Relaxed structures: Pmn21 Cu2MgSiS4(010) on R-3m NaInSe2(01-12)

2 cells of Cu2MgSiS4(010) on 3 of NaInSe2(01-12), with [100] along [01-1-1]; the film is strained by −3.0% and −3.1% in the plane and +3.3% along its normal. The learned potential PET-MAD placed the film on the substrate, for up to three pairs of terminations. DFT then relaxed up to 6 Å on each side of the interface, with the rest of the substrate held and the rest of the film rigid, and the same atoms of each slab alone.

The interface (24 Cu, 21 In, 12 Mg, 21 Na, 48 S, 42 Se and 12 Si atoms), relaxed in r2SCAN+rVV10:
180
Lattice="0 7.27 0 -11.9385 0 0 0 0 56" pbc="T T F"
Se -11.913 5.424 6.665
Se -7.933 5.424 6.665
Se -3.954 5.424 6.665
In -9.927 4.713 8.227
In -5.948 4.713 8.227
In -1.968 4.713 8.227
Na -11.931 0.602 8.272
Na -7.951 0.602 8.272
Na -3.972 0.602 8.272
Se -7.964 3.268 9.708
Se -3.985 3.268 9.708
Se -0.005 3.268 9.708
Se -9.943 6.663 10.072
Se -5.964 6.663 10.072
Se -1.984 6.663 10.072
Na -9.947 1.908 11.511
Na -5.968 1.908 11.511
Na -1.988 1.908 11.511
In -11.937 5.431 11.537
In -7.957 5.431 11.537
In -3.978 5.431 11.537
Se -9.949 4.356 13.107
Se -5.969 4.356 13.107
Se -1.99 4.356 13.107
Se -7.959 0.382 13.219
Se -3.98 0.382 13.219
Se 0 0.382 13.219
Na -7.959 2.913 14.798
Na -3.98 2.913 14.798
Na 0 2.913 14.798
In -9.949 6.548 14.798
In -5.969 6.548 14.798
In -1.99 6.548 14.798
Se -7.959 5.445 16.376
Se -3.98 5.445 16.376
Se 0 5.445 16.376
Se -9.949 1.471 16.489
Se -5.969 1.471 16.489
Se -1.99 1.471 16.489
In -7.959 0.367 18.067
In -3.98 0.367 18.067
In 0 0.367 18.067
Na -9.949 4.003 18.067
Na -5.969 4.003 18.067
Na -1.99 4.003 18.067
Se -9.949 6.534 19.646
Se -5.969 6.534 19.646
Se -1.99 6.534 19.646
Se -7.959 2.56 19.759
Se -3.98 2.56 19.759
Se 0 2.56 19.759
In -9.949 1.457 21.337
In -5.969 1.457 21.337
In -1.99 1.457 21.337
Na -7.959 5.092 21.337
Na -3.98 5.092 21.337
Na 0 5.092 21.337
Se -7.959 0.353 22.916
Se -3.98 0.353 22.916
Se 0 0.353 22.916
Se -9.949 3.65 23.029
Se -5.969 3.65 23.029
Se -1.99 3.65 23.029
In -3.982 2.534 24.578
In -11.916 2.551 24.605
In -7.977 2.559 24.619
Na -6.018 6.133 24.58
Na -1.949 6.125 24.572
Na -9.933 6.186 24.652
Se -1.945 1.349 26.029
Se -6.02 1.353 26.068
Se -9.937 1.421 26.247
Se -3.99 4.854 26.241
Se -11.884 4.838 26.427
Se -7.979 4.819 26.467
In -2.012 3.463 27.635
In -5.958 3.424 27.742
Na -3.997 7.203 28.015
In -9.961 3.44 28.054
Na -11.919 0.092 28.198
Na -7.945 0.172 28.214
Se -3.933 2.52 29.058
Se -0.245 2.714 29.417
Se -7.782 2.819 29.565
S -10.381 0.531 31.362
S -4.4 0.451 31.409
S -10.346 4.491 31.417
Cu -6.812 4.072 31.475
S -4.57 4.408 31.48
Cu -0.574 3.972 31.58
Cu -0.549 0.516 32.106
Cu -6.472 0.676 32.114
S -1.652 5.883 32.306
S -7.565 6.036 32.382
Si -3.805 6.034 32.543
Si -9.695 6.149 32.522
Mg -3.872 2.444 32.677
Mg -9.844 2.501 32.695
S -1.424 2.381 32.967
S -7.422 2.452 33.022
S -10.331 6.148 34.569
S -4.309 6.126 34.627
Mg -0.839 6.064 34.633
Mg -6.743 6.083 34.7
Si -0.738 2.443 35.002
S -10.557 2.487 35.007
Si -6.714 2.462 35.03
S -4.592 2.475 35.004
Cu -9.647 0.606 35.898
Cu -3.662 0.626 35.912
Cu -3.683 4.344 35.899
Cu -9.669 4.391 35.877
S -1.42 0.724 36.043
S -1.443 4.159 36.035
S -7.406 0.739 36.06
S -7.427 4.178 36.057
S -10.389 0.518 38.068
S -4.42 0.518 38.068
S -10.393 4.421 38.069
S -4.424 4.421 38.069
Cu -6.668 0.716 38.213
Cu -0.699 0.716 38.213
Cu -6.676 4.218 38.207
Cu -0.706 4.218 38.207
S -7.558 6.103 39.095
S -1.589 6.103 39.095
Si -9.675 6.104 39.15
Si -3.706 6.104 39.15
Mg -9.748 2.469 39.342
Mg -3.779 2.469 39.342
S -7.335 2.468 39.514
S -1.366 2.468 39.514
S -10.319 6.104 41.19
S -4.35 6.104 41.19
Mg -6.762 6.105 41.366
Mg -0.793 6.105 41.366
S -10.546 2.469 41.612
Si -6.694 2.469 41.555
S -4.577 2.469 41.612
Si -0.725 2.469 41.555
Cu -9.656 0.583 42.497
Cu -3.687 0.583 42.497
Cu -9.658 4.355 42.495
Cu -3.688 4.355 42.495
S -7.407 0.786 42.639
S -1.438 0.786 42.639
S -7.41 4.153 42.635
S -1.441 4.153 42.635
S -10.416 0.557 44.634
S -4.447 0.557 44.634
S -10.419 4.394 44.634
S -4.45 4.394 44.634
Cu -6.688 0.769 44.839
Cu -0.719 0.769 44.839
Cu -6.693 4.171 44.83
Cu -0.724 4.171 44.83
S -7.587 6.106 45.632
S -1.618 6.106 45.632
Si -9.704 6.109 45.657
Si -3.735 6.109 45.657
Mg -9.798 2.475 46.006
Mg -3.829 2.475 46.006
S -7.362 2.474 46.175
S -1.392 2.474 46.175
S -10.406 6.109 47.675
S -4.437 6.109 47.675
Mg -6.894 6.11 47.962
Mg -0.925 6.11 47.962
S -10.571 2.474 48.334
Si -6.742 2.475 48.258
S -4.602 2.474 48.334
Si -0.773 2.475 48.258
Cu -9.385 0.599 48.517
Cu -3.416 0.599 48.517
Cu -9.389 4.348 48.516
Cu -3.419 4.348 48.516
S -7.37 0.773 49.348
S -1.401 0.773 49.348
S -7.373 4.177 49.346
S -1.404 4.177 49.346

The strained slab of Pmn21 Cu2MgSiS4(010) alone (24 Cu, 12 Mg, 48 S and 12 Si atoms), relaxed in r2SCAN+rVV10:
96
Lattice="0 7.27 0 -11.9385 0 0 0 0 32" pbc="T T F"
S -10.326 0.543 7.002
S -4.355 0.541 7.001
S -10.325 4.391 7.001
S -4.357 4.39 7.002
Cu -6.391 0.698 7.8
Cu -0.423 0.695 7.801
Cu -6.393 4.236 7.802
Cu -0.422 4.232 7.801
S -7.555 6.102 8.022
S -1.586 6.099 8.022
Si -9.704 6.102 8.088
Si -3.735 6.1 8.088
Mg -9.845 2.467 8.385
Mg -3.876 2.465 8.385
S -7.393 2.466 8.658
S -1.424 2.465 8.658
S -10.311 6.101 10.169
S -4.342 6.101 10.169
Mg -6.777 6.103 10.347
Mg -0.807 6.102 10.347
S -10.551 2.466 10.703
Si -6.699 2.466 10.689
S -4.582 2.466 10.703
Si -0.73 2.466 10.689
Cu -9.65 0.544 11.523
Cu -3.681 0.544 11.523
Cu -9.653 4.387 11.525
Cu -3.684 4.387 11.525
S -7.411 0.75 11.712
S -1.442 0.75 11.712
S -7.413 4.183 11.709
S -1.444 4.183 11.709
S -10.37 0.513 13.715
S -4.401 0.513 13.715
S -10.374 4.417 13.716
S -4.405 4.417 13.716
Cu -6.649 0.711 13.86
Cu -0.68 0.711 13.86
Cu -6.657 4.214 13.854
Cu -0.688 4.214 13.854
S -7.539 6.099 14.742
S -1.57 6.099 14.742
Si -9.656 6.099 14.797
Si -3.687 6.099 14.797
Mg -9.73 2.465 14.989
Mg -3.76 2.465 14.989
S -7.316 2.463 15.161
S -1.347 2.463 15.161
S -10.301 6.1 16.836
S -4.331 6.1 16.836
Mg -6.743 6.101 17.013
Mg -0.774 6.101 17.013
Si -6.675 2.465 17.201
Si -0.706 2.465 17.201
S -10.528 2.464 17.259
S -4.559 2.464 17.259
Cu -9.637 0.579 18.143
Cu -3.668 0.579 18.143
Cu -9.639 4.35 18.142
Cu -3.67 4.35 18.142
S -7.388 0.781 18.286
S -1.419 0.781 18.286
S -7.391 4.149 18.282
S -1.422 4.149 18.282
S -10.397 0.552 20.281
S -4.428 0.552 20.281
S -10.401 4.39 20.281
S -4.431 4.39 20.281
Cu -6.669 0.765 20.486
Cu -0.7 0.765 20.486
Cu -6.674 4.167 20.477
Cu -0.705 4.167 20.477
Si -9.685 6.105 21.303
S -7.569 6.102 21.279
Si -3.716 6.105 21.303
S -1.599 6.102 21.279
Mg -9.779 2.471 21.653
Mg -3.81 2.471 21.653
S -7.343 2.47 21.822
S -1.374 2.47 21.822
S -10.387 6.104 23.322
S -4.418 6.104 23.322
Mg -6.876 6.106 23.609
Mg -0.906 6.106 23.609
Si -6.723 2.47 23.904
Si -0.754 2.47 23.904
S -10.552 2.469 23.981
S -4.583 2.469 23.981
Cu -9.366 0.594 24.164
Cu -3.397 0.594 24.164
Cu -9.37 4.343 24.162
Cu -3.401 4.343 24.162
S -7.351 0.768 24.995
S -1.382 0.768 24.995
S -7.354 4.172 24.993
S -1.385 4.172 24.993
